Relaxed structures from a DFT study of the gas-phase abstraction Al(CH3CH(CH3)O)(CH3)2 + CH3 → Al(CH3CH(CH3)O)(CH2)(CH3) + CH4

They can include metastable forms and fragments. Learned potentials proposed many of the starting structures.

A free molecule (1 Al, 5 C, 12 H and 1 O atoms, doublet), relaxed in ωB97X-D3(BJ):
19
pbc="F F F"
Al -0.542 0.38 1.381
C -1.328 -1.323 1.828
H -1.748 -1.567 2.813
H -1.411 -2.17 1.132
C -0.385 1.872 2.613
H -0.85 2.782 2.197
H 0.675 2.118 2.797
H -0.855 1.668 3.589
C 1.362 -1.207 -1.107
H 1.309 -1.772 -0.162
H 1.448 -1.93 -1.934
H 2.272 -0.586 -1.088
C 0.13 -0.32 -1.272
H -0.768 -0.971 -1.269
C 0.154 0.456 -2.584
H 0.189 -0.227 -3.449
H -0.743 1.087 -2.673
H 1.039 1.111 -2.617
O 0.051 0.6 -0.197

The reactants' complex (1 Al, 6 C, 16 H and 1 O atoms, doublet), relaxed in ωB97X-D3(BJ):
24
pbc="F F F"
Al 0.242 1.152 -0.271
C -0.167 1.799 1.535
H -1.184 2.231 1.562
H -0.139 0.997 2.291
H 0.524 2.594 1.862
C 0.696 2.333 -1.76
H -0.211 2.831 -2.145
H 1.398 3.131 -1.465
H 1.142 1.779 -2.602
C -2.229 -1.264 0.421
H -2.412 -0.293 0.907
H -2.79 -1.288 -0.527
H -2.619 -2.057 1.08
C -0.739 -1.455 0.146
H -0.205 -1.412 1.12
C -0.444 -2.806 -0.497
H 0.635 -2.915 -0.684
H -0.774 -3.637 0.147
H -0.967 -2.882 -1.464
O -0.265 -0.43 -0.703
C 2.541 0.426 0.242
H 2.274 -0.264 1.047
H 2.759 0.016 -0.747
H 2.932 1.414 0.504
